Relaxed structures from a DFT study of Ti on Ga's site at the threading edge (a-type) dislocation in GaN (P63mc)

They can include metastable forms and reference structures, such as a clean host or a free molecule. Learned potentials proposed many of the starting structures, and made any amorphous part.

The defect in the dipole's cell (Ga339N340Ti, net moment 1 μB), relaxed in r2SCAN:
680
Lattice="27.1054 0 -0.0001 1.511 27.6512 -0.0001 0 0 10.3674" pbc="T T T"
Ga 4.122 4.736 0
Ga 7.866 4.754 0.001
Ga 17.974 9.809 0.001
Ga 21.074 9.775 0.001
Ga 14.911 9.945 0.001
Ga 24.165 9.852 0.002
Ga 27.194 10.046 0.001
Ga 11.896 10.131 0.001
Ga 19.519 12.547 0.003
Ga 22.579 12.569 0.003
Ga 16.497 12.695 0.001
Ga 25.588 12.767 0.001
Ga 13.501 12.896 0.001
Ga 1.444 13.057 0
Ga 10.527 13.124 0.001
Ga 4.452 13.265 -0.001
Ga 7.514 13.286 0
Ga 21.038 15.263 0.001
Ga 18.053 15.425 0.001
Ga 24.019 15.469 0.001
Ga 15.078 15.663 0.002
Ga 26.982 15.766 0.002
Ga 12.08 15.863 0.003
Ga 2.896 15.972 0.003
Ga 9.047 16.014 0.003
Ga 5.969 16.055 0.002
Ga 16.727 18.411 0.007
Ga 25.333 18.473 0.007
Ga 13.698 18.604 0.005
Ga 1.274 18.682 0.005
Ga 10.622 18.746 0.004
Ga 4.379 18.795 0.003
Ga 7.507 18.815 0.003
Ga 18.811 21.103 0.003
Ga 23.247 21.127 0.002
Ga 15.56 21.286 0.001
Ga 26.514 21.333 0
Ga 12.333 21.447 0.001
Ga 2.66 21.488 0
Ga 9.116 21.542 0.001
Ga 5.893 21.558 0.001
Ga 17.481 23.898 0.008
Ga 24.59 23.917 0.008
Ga 14.127 24.079 0.001
Ga 27.964 24.103 0.001
Ga 4.202 24.244 0
Ga 10.803 24.228 0
Ga 7.506 24.286 0
Ga 15.934 26.666 0
Ga 26.146 26.671 0
Ga 2.446 26.845 0
Ga 12.55 26.841 0
N 17.977 9.817 1.946
N 21.077 9.781 1.945
N 24.17 9.86 1.945
N 14.906 9.956 1.948
N 11.878 10.146 1.946
N 27.211 10.055 1.943
N 3.035 10.376 1.924
N 8.943 10.419 1.925
N 5.988 10.65 1.901
N 19.526 12.563 1.938
N 22.573 12.584 1.937
N 16.503 12.707 1.943
N 25.582 12.777 1.94
N 13.509 12.916 1.946
N 1.436 13.067 1.938
N 10.533 13.136 1.939
N 4.438 13.293 1.931
N 7.527 13.315 1.931
N 21.037 15.296 1.921
N 18.047 15.431 1.934
N 24.023 15.474 1.933
N 15.082 15.685 1.946
N 26.975 15.782 1.942
N 12.087 15.88 1.945
N 2.887 15.99 1.941
N 9.058 16.032 1.942
N 5.97 16.069 1.941
N 19.572 18.112 1.912
N 22.488 18.129 1.911
N 16.689 18.439 1.944
N 25.367 18.496 1.942
N 13.682 18.621 1.947
N 1.287 18.695 1.945
N 4.384 18.801 1.947
N 7.51 18.821 1.947
N 10.622 18.757 1.947
N 18.578 21.149 1.934
N 23.475 21.17 1.933
N 19.521 1.529 1.96
N 16.191 1.587 1.963
N 22.858 1.574 1.963
N 12.816 1.748 1.964
N 26.252 1.728 1.963
N 2.561 1.912 1.966
N 9.421 1.927 1.967
N 5.995 2.089 1.973
N 17.882 4.278 1.958
N 21.164 4.264 1.958
N 24.473 4.336 1.959
N 14.586 4.372 1.96
N 0.731 4.496 1.963
N 11.242 4.537 1.963
N 4.168 4.708 1.972
N 7.818 4.728 1.972
N 19.524 7.01 1.953
N 22.733 7.031 1.953
N 16.323 7.075 1.954
N 25.955 7.145 1.954
N 13.121 7.214 1.956
N 2.093 7.361 1.952
N 9.892 7.414 1.953
N 5.212 7.797 1.951
N 6.781 7.808 1.952
N 15.484 21.299 1.951
N 26.586 21.341 1.951
N 12.311 21.448 1.953
N 2.682 21.484 1.953
N 9.112 21.538 1.954
N 5.899 21.552 1.954
N 21.031 23.623 1.975
N 17.498 23.884 1.974
N 24.572 23.899 1.974
N 14.128 24.064 1.962
N 27.964 24.083 1.962
N 4.202 24.225 1.961
N 10.804 24.212 1.961
N 7.507 24.27 1.961
N 19.349 26.456 1.968
N 22.716 26.456 1.969
N 15.935 26.639 1.964
N 26.146 26.638 1.964
N 2.446 26.816 1.963
N 12.551 26.817 1.964
N 5.832 26.97 1.966
N 9.179 26.97 1.966
Ga 19.915 19.938 2.494
Ga 22.142 19.954 2.493
Ga 17.85 0.67 2.587
Ga 21.192 0.669 2.588
Ga 14.47 0.828 2.591
Ga 24.587 0.825 2.591
Ga 0.89 1.002 2.593
Ga 11.083 1.006 2.593
Ga 4.308 1.173 2.59
Ga 7.68 1.174 2.59
Ga 16.217 3.437 2.59
Ga 19.52 3.378 2.589
Ga 22.831 3.422 2.59
Ga 12.88 3.589 2.591
Ga 26.186 3.566 2.591
Ga 2.483 3.752 2.596
Ga 9.498 3.77 2.596
Ga 5.995 3.968 2.596
Ga 17.909 6.122 2.591
Ga 21.135 6.107 2.591
Ga 14.686 6.217 2.591
Ga 24.374 6.177 2.591
Ga 0.529 6.333 2.59
Ga 11.449 6.378 2.591
Ga 3.818 6.532 2.592
Ga 8.175 6.554 2.593
Ga 19.52 8.849 2.594
Ga 16.402 8.917 2.595
Ga 22.65 8.869 2.594
Ga 25.757 8.982 2.596
Ga 13.324 9.058 2.596
Ga 1.7 9.187 2.597
Ga 10.291 9.247 2.597
Ga 4.611 9.553 2.59
Ga 7.378 9.57 2.59
Ga 17.98 11.649 2.595
Ga 21.057 11.609 2.594
Ga 24.131 11.691 2.594
Ga 14.945 11.799 2.595
Ga 27.152 11.897 2.593
Ga 11.946 11.997 2.593
Ga 3.008 12.197 2.592
Ga 8.973 12.24 2.592
Ga 5.988 12.406 2.592
Ga 19.512 14.379 2.592
Ga 22.574 14.4 2.592
Ga 16.499 14.539 2.593
Ga 25.582 14.607 2.592
Ga 13.523 14.764 2.593
Ga 1.439 14.898 2.593
Ga 10.529 14.968 2.593
Ga 4.447 15.097 2.595
Ga 7.507 15.119 2.595
Ga 21.036 17.093 2.577
Ga 18.057 17.249 2.589
Ga 24.014 17.291 2.588
Ga 15.127 17.53 2.594
Ga 26.94 17.617 2.594
Ga 12.113 17.717 2.593
Ga 2.863 17.812 2.595
Ga 5.953 17.89 2.594
Ga 9.051 17.855 2.594
Ga 16.974 20.26 2.592
Ga 25.09 20.311 2.591
Ga 1.122 20.517 2.589
Ga 13.853 20.452 2.588
Ga 4.31 20.628 2.59
Ga 7.504 20.65 2.591
Ga 10.689 20.588 2.59
Ga 19.149 22.908 2.595
Ga 22.914 22.927 2.595
Ga 15.752 23.119 2.589
Ga 26.327 23.156 2.589
Ga 2.567 23.312 2.589
Ga 12.427 23.279 2.589
Ga 5.866 23.385 2.59
Ga 9.142 23.372 2.59
Ga 21.031 25.526 2.58
Ga 17.593 25.719 2.589
Ga 24.478 25.731 2.589
Ga 14.201 25.898 2.591
Ga 27.89 25.914 2.591
Ga 4.169 26.064 2.59
Ga 7.506 26.113 2.59
Ga 10.835 26.054 2.59
N 17.912 6.127 4.545
N 21.128 6.113 4.544
N 14.71 6.217 4.544
N 24.349 6.182 4.543
N 0.448 6.324 4.54
N 11.534 6.365 4.541
N 3.561 6.491 4.521
N 8.438 6.511 4.522
N 19.516 8.843 4.539
N 16.404 8.906 4.538
N 22.643 8.863 4.538
N 13.342 9.042 4.537
N 25.741 8.97 4.536
N 1.662 9.167 4.532
N 10.333 9.223 4.533
N 4.539 9.538 4.502
N 7.454 9.555 4.503
N 17.969 11.633 4.534
N 21.057 11.596 4.533
N 24.14 11.675 4.532
N 14.939 11.783 4.536
N 27.158 11.882 4.533
N 11.943 11.977 4.537
N 3.004 12.192 4.524
N 8.979 12.234 4.525
N 5.989 12.371 4.512
N 19.5 14.351 4.523
N 22.588 14.372 4.523
N 16.494 14.528 4.532
N 25.59 14.597 4.53
N 13.516 14.746 4.538
N 1.445 14.888 4.532
N 10.522 14.957 4.534
N 4.454 15.081 4.529
N 7.5 15.102 4.53
N 21.038 17.017 4.494
N 18.083 17.247 4.518
N 23.991 17.29 4.517
N 15.146 17.516 4.539
N 26.923 17.609 4.536
N 12.118 17.707 4.54
N 2.858 17.804 4.537
N 9.048 17.847 4.539
N 5.949 17.884 4.538
N 20.245 19.861 4.544
N 21.816 19.872 4.543
N 17.128 20.25 4.548
N 24.94 20.304 4.547
N 13.901 20.449 4.549
N 28.181 20.519 4.547
N 4.295 20.633 4.546
N 10.701 20.588 4.547
N 7.502 20.654 4.546
N 17.845 0.697 4.555
N 21.197 0.698 4.554
N 14.469 0.852 4.555
N 24.587 0.854 4.554
N 0.888 1.031 4.557
N 11.084 1.029 4.557
N 4.313 1.206 4.561
N 7.675 1.205 4.561
N 19.52 3.395 4.551
N 22.829 3.442 4.551
N 16.217 3.454 4.551
N 12.888 3.604 4.552
N 26.178 3.586 4.552
N 2.47 3.767 4.56
N 9.512 3.781 4.56
N 5.996 4.028 4.573
N 19.202 22.94 4.571
N 22.865 22.96 4.57
N 15.774 23.128 4.558
N 26.306 23.17 4.557
N 2.559 23.329 4.553
N 12.434 23.292 4.553
N 5.863 23.4 4.551
N 9.143 23.386 4.551
N 21.032 25.574 4.57
N 17.599 25.741 4.557
N 24.473 25.757 4.556
N 14.204 25.92 4.556
N 27.886 25.94 4.555
N 4.171 26.091 4.556
N 7.505 26.134 4.555
N 10.831 26.078 4.556
Ga 4.885 7.714 5.086
Ga 7.111 7.73 5.087
Ga 16.188 1.613 5.18
Ga 19.521 1.552 5.18
Ga 22.861 1.603 5.18
Ga 12.818 1.77 5.182
Ga 26.249 1.755 5.182
Ga 2.556 1.936 5.183
Ga 9.426 1.948 5.182
Ga 5.995 2.122 5.18
Ga 17.882 4.292 5.18
Ga 21.162 4.28 5.18
Ga 14.592 4.386 5.179
Ga 24.466 4.354 5.179
Ga 0.711 4.51 5.177
Ga 11.262 4.546 5.177
Ga 4.121 4.736 5.184
Ga 7.866 4.754 5.184
Ga 19.522 7.014 5.181
Ga 22.719 7.036 5.181
Ga 16.334 7.076 5.181
Ga 25.91 7.147 5.179
Ga 13.167 7.211 5.178
Ga 1.946 7.353 5.179
Ga 10.043 7.402 5.18
Ga 17.974 9.809 5.185
Ga 21.074 9.774 5.185
Ga 14.911 9.945 5.184
Ga 24.165 9.852 5.185
Ga 27.194 10.046 5.185
Ga 11.896 10.131 5.184
Ga 3.013 10.375 5.179
Ga 8.969 10.416 5.18
Ga 5.99 10.574 5.168
Ga 19.519 12.546 5.186
Ga 22.579 12.568 5.186
Ga 16.497 12.695 5.185
Ga 25.588 12.767 5.184
Ga 13.502 12.897 5.184
Ga 1.444 13.057 5.183
Ga 10.527 13.124 5.184
Ga 4.452 13.265 5.183
Ga 7.514 13.286 5.184
Ga 21.038 15.26 5.185
Ga 18.053 15.425 5.185
Ga 24.019 15.468 5.185
Ga 15.079 15.665 5.186
Ga 26.981 15.767 5.185
Ga 12.08 15.863 5.187
Ga 2.896 15.973 5.187
Ga 9.047 16.014 5.187
Ga 5.969 16.055 5.186
Ga 19.648 18.097 5.183
Ga 22.416 18.114 5.183
Ga 16.732 18.416 5.189
Ga 25.328 18.477 5.189
Ga 13.7 18.605 5.188
Ga 1.272 18.683 5.188
Ga 10.623 18.747 5.188
Ga 4.378 18.795 5.187
Ga 7.507 18.815 5.187
Ga 18.846 21.111 5.185
Ga 23.213 21.133 5.184
Ga 15.57 21.286 5.184
Ga 26.504 21.333 5.184
Ga 12.336 21.447 5.184
Ga 2.657 21.488 5.184
Ga 9.117 21.542 5.184
Ga 5.893 21.558 5.184
Ga 21.031 23.697 5.202
Ga 17.517 23.898 5.185
Ga 24.554 23.917 5.185
Ga 14.138 24.078 5.184
Ga 27.954 24.102 5.184
Ga 4.199 24.244 5.183
Ga 10.806 24.228 5.183
Ga 7.506 24.285 5.183
Ga 19.342 26.492 5.177
Ga 22.723 26.494 5.177
Ga 15.937 26.663 5.184
Ga 26.143 26.667 5.184
Ga 2.445 26.844 5.184
Ga 12.551 26.84 5.184
Ga 5.835 26.995 5.182
Ga 9.175 26.993 5.182
N 19.521 1.53 7.145
N 16.19 1.59 7.146
N 22.86 1.577 7.146
N 12.815 1.748 7.147
N 26.253 1.729 7.146
N 2.561 1.912 7.15
N 17.882 4.279 7.142
N 21.165 4.264 7.142
N 24.473 4.337 7.143
N 14.585 4.373 7.144
N 0.731 4.497 7.146
N 11.242 4.537 7.147
N 19.524 7.01 7.137
N 22.733 7.032 7.137
N 16.323 7.075 7.138
N 25.955 7.146 7.138
N 13.12 7.214 7.139
N 2.093 7.362 7.136
N 9.892 7.414 7.137
N 5.212 7.797 7.135
N 6.781 7.808 7.136
N 17.977 9.817 7.13
N 21.077 9.781 7.129
N 24.17 9.86 7.129
N 14.906 9.956 7.131
N 11.878 10.146 7.13
N 27.211 10.055 7.127
N 3.035 10.376 7.108
N 8.943 10.419 7.109
N 5.988 10.65 7.085
N 19.526 12.563 7.122
N 22.573 12.584 7.121
N 16.503 12.707 7.126
N 25.581 12.777 7.124
N 13.509 12.916 7.129
N 1.436 13.067 7.122
N 10.533 13.136 7.123
N 4.438 13.293 7.114
N 7.527 13.315 7.115
N 21.037 15.297 7.105
N 18.047 15.432 7.118
N 24.022 15.475 7.116
N 15.082 15.685 7.129
N 26.975 15.782 7.126
N 12.087 15.88 7.128
N 2.887 15.99 7.125
N 9.058 16.032 7.126
N 5.97 16.069 7.125
N 19.572 18.114 7.096
N 22.488 18.131 7.096
N 16.689 18.439 7.126
N 25.368 18.496 7.124
N 13.682 18.621 7.13
N 1.287 18.695 7.129
N 4.384 18.801 7.13
N 7.51 18.821 7.131
N 10.622 18.757 7.131
N 18.579 21.149 7.114
N 23.473 21.17 7.114
N 15.484 21.3 7.135
N 26.586 21.342 7.134
N 12.311 21.448 7.137
N 2.682 21.484 7.136
N 9.112 21.538 7.138
N 5.9 21.552 7.137
N 17.495 23.889 7.149
N 24.575 23.904 7.148
N 14.127 24.065 7.144
N 27.965 24.084 7.144
N 4.202 24.225 7.144
N 10.804 24.213 7.144
N 7.507 24.27 7.144
N 19.34 26.465 7.146
N 22.725 26.465 7.146
N 15.934 26.64 7.148
N 26.147 26.639 7.148
N 2.446 26.816 7.147
N 12.55 26.817 7.147
N 5.832 26.97 7.149
N 9.178 26.97 7.15
N 9.42 1.927 7.15
N 5.995 2.089 7.157
N 4.168 4.708 7.155
N 7.818 4.728 7.156
N 21.03 23.639 7.2
Ga 19.915 19.94 7.681
Ga 22.141 19.956 7.68
Ga 17.847 0.675 7.772
Ga 21.196 0.674 7.772
Ga 14.469 0.829 7.774
Ga 24.589 0.826 7.774
Ga 0.89 1.003 7.776
Ga 11.082 1.006 7.776
Ga 4.309 1.173 7.774
Ga 7.679 1.174 7.774
Ga 16.216 3.439 7.774
Ga 19.52 3.38 7.773
Ga 22.832 3.424 7.774
Ga 12.88 3.59 7.775
Ga 26.187 3.567 7.775
Ga 2.483 3.753 7.78
Ga 9.498 3.771 7.779
Ga 5.995 3.968 7.78
Ga 17.909 6.123 7.775
Ga 21.135 6.107 7.775
Ga 14.686 6.218 7.775
Ga 24.374 6.178 7.775
Ga 0.529 6.333 7.774
Ga 11.449 6.379 7.774
Ga 3.818 6.532 7.775
Ga 8.175 6.554 7.777
Ga 19.52 8.849 7.778
Ga 16.402 8.917 7.779
Ga 22.65 8.869 7.778
Ga 25.757 8.982 7.779
Ga 13.324 9.058 7.779
Ga 1.7 9.187 7.78
Ga 10.291 9.247 7.78
Ga 4.611 9.553 7.774
Ga 7.378 9.57 7.773
Ga 17.98 11.65 7.778
Ga 21.057 11.61 7.778
Ga 24.131 11.692 7.778
Ga 14.945 11.799 7.778
Ga 27.152 11.897 7.776
Ga 11.946 11.997 7.777
Ga 3.008 12.197 7.776
Ga 8.973 12.24 7.776
Ga 5.988 12.406 7.776
Ga 19.512 14.38 7.776
Ga 22.574 14.401 7.775
Ga 16.499 14.54 7.776
Ga 25.582 14.607 7.775
Ga 13.523 14.764 7.776
Ga 1.439 14.898 7.776
Ga 10.529 14.968 7.777
Ga 4.447 15.097 7.778
Ga 7.507 15.119 7.778
Ga 21.036 17.094 7.76
Ga 18.057 17.25 7.772
Ga 24.014 17.291 7.772
Ga 15.127 17.53 7.777
Ga 26.94 17.617 7.777
Ga 12.113 17.717 7.777
Ga 2.863 17.812 7.778
Ga 5.953 17.89 7.777
Ga 9.051 17.855 7.778
Ga 16.973 20.259 7.771
Ga 25.09 20.31 7.771
Ga 1.123 20.517 7.772
Ga 13.852 20.452 7.772
Ga 4.31 20.628 7.774
Ga 7.504 20.65 7.774
Ga 10.689 20.587 7.774
Ga 19.119 22.908 7.78
Ga 22.946 22.927 7.779
Ga 15.747 23.12 7.77
Ga 26.332 23.158 7.77
Ga 2.568 23.312 7.772
Ga 12.426 23.28 7.772
Ga 5.866 23.385 7.773
Ga 9.142 23.372 7.773
Ga 21.032 25.568 7.758
Ga 17.591 25.723 7.775
Ga 24.48 25.735 7.775
Ga 14.2 25.899 7.775
Ga 27.891 25.914 7.775
Ga 4.17 26.064 7.774
Ga 7.506 26.113 7.774
Ga 10.834 26.054 7.774
N 17.842 0.7 9.74
N 21.201 0.701 9.739
N 14.467 0.854 9.738
N 24.589 0.856 9.738
N 0.889 1.032 9.74
N 11.083 1.03 9.741
N 4.313 1.206 9.745
N 7.675 1.206 9.745
N 19.52 3.395 9.734
N 22.83 3.444 9.735
N 16.217 3.455 9.735
N 12.888 3.605 9.736
N 26.178 3.587 9.736
N 2.47 3.768 9.743
N 9.512 3.782 9.744
N 17.913 6.127 9.728
N 21.128 6.114 9.728
N 14.71 6.218 9.728
N 24.349 6.183 9.727
N 0.448 6.325 9.724
N 11.534 6.365 9.725
N 3.561 6.491 9.705
N 8.438 6.511 9.705
N 19.517 8.843 9.722
N 16.404 8.906 9.722
N 22.643 8.864 9.721
N 13.342 9.042 9.721
N 25.741 8.97 9.719
N 1.662 9.168 9.715
N 10.333 9.223 9.717
N 4.539 9.538 9.686
N 7.454 9.555 9.686
N 17.969 11.633 9.717
N 21.057 11.596 9.717
N 24.14 11.675 9.716
N 14.939 11.783 9.72
N 27.157 11.882 9.717
N 11.942 11.977 9.72
N 3.004 12.191 9.707
N 8.979 12.234 9.708
N 5.989 12.37 9.696
N 19.5 14.352 9.707
N 22.588 14.373 9.707
N 16.494 14.528 9.716
N 25.59 14.598 9.714
N 13.516 14.745 9.721
N 1.446 14.887 9.715
N 10.522 14.956 9.718
N 4.454 15.081 9.713
N 7.5 15.102 9.713
N 21.038 17.02 9.678
N 18.083 17.248 9.702
N 23.991 17.291 9.701
N 15.143 17.514 9.722
N 26.926 17.607 9.72
N 12.116 17.706 9.724
N 2.859 17.803 9.721
N 9.048 17.846 9.722
N 5.95 17.883 9.721
N 20.241 19.87 9.731
N 21.819 19.882 9.731
N 17.112 20.242 9.729
N 24.955 20.297 9.728
N 13.895 20.447 9.732
N 28.187 20.517 9.73
N 4.297 20.632 9.73
N 10.699 20.588 9.73
N 7.502 20.653 9.729
N 15.751 23.128 9.74
N 26.329 23.17 9.739
N 2.565 23.329 9.736
N 12.428 23.292 9.736
N 5.865 23.4 9.735
N 9.141 23.385 9.735
N 21.033 25.601 9.725
N 17.594 25.743 9.743
N 24.478 25.76 9.742
N 14.201 25.921 9.74
N 27.889 25.942 9.739
N 4.173 26.092 9.74
N 7.505 26.134 9.739
N 10.83 26.078 9.74
N 5.995 4.028 9.756
N 19.11 22.933 9.753
N 22.956 22.957 9.751
Ga 4.885 7.714 10.27
Ga 7.111 7.73 10.271
Ti 21.03 23.626 10.279
Ga 16.186 1.614 10.365
Ga 19.521 1.551 10.362
Ga 22.863 1.605 10.365
Ga 12.817 1.772 10.366
Ga 26.25 1.757 10.366
Ga 2.556 1.937 10.366
Ga 9.425 1.948 10.366
Ga 5.995 2.123 10.364
Ga 17.882 4.292 10.363
Ga 21.162 4.28 10.364
Ga 14.592 4.386 10.362
Ga 24.466 4.355 10.363
Ga 0.711 4.511 10.361
Ga 11.262 4.547 10.36
Ga 19.522 7.014 10.365
Ga 22.719 7.036 10.364
Ga 16.335 7.076 10.364
Ga 25.91 7.147 10.363
Ga 13.167 7.211 10.362
Ga 1.946 7.353 10.363
Ga 10.043 7.402 10.363
Ga 3.013 10.375 10.363
Ga 8.969 10.416 10.363
Ga 5.99 10.574 10.352
Ga 19.647 18.1 10.366
Ga 22.416 18.118 10.366
Ga 19.342 26.495 10.365
Ga 22.724 26.498 10.365
Ga 5.836 26.995 10.366
Ga 9.174 26.994 10.366
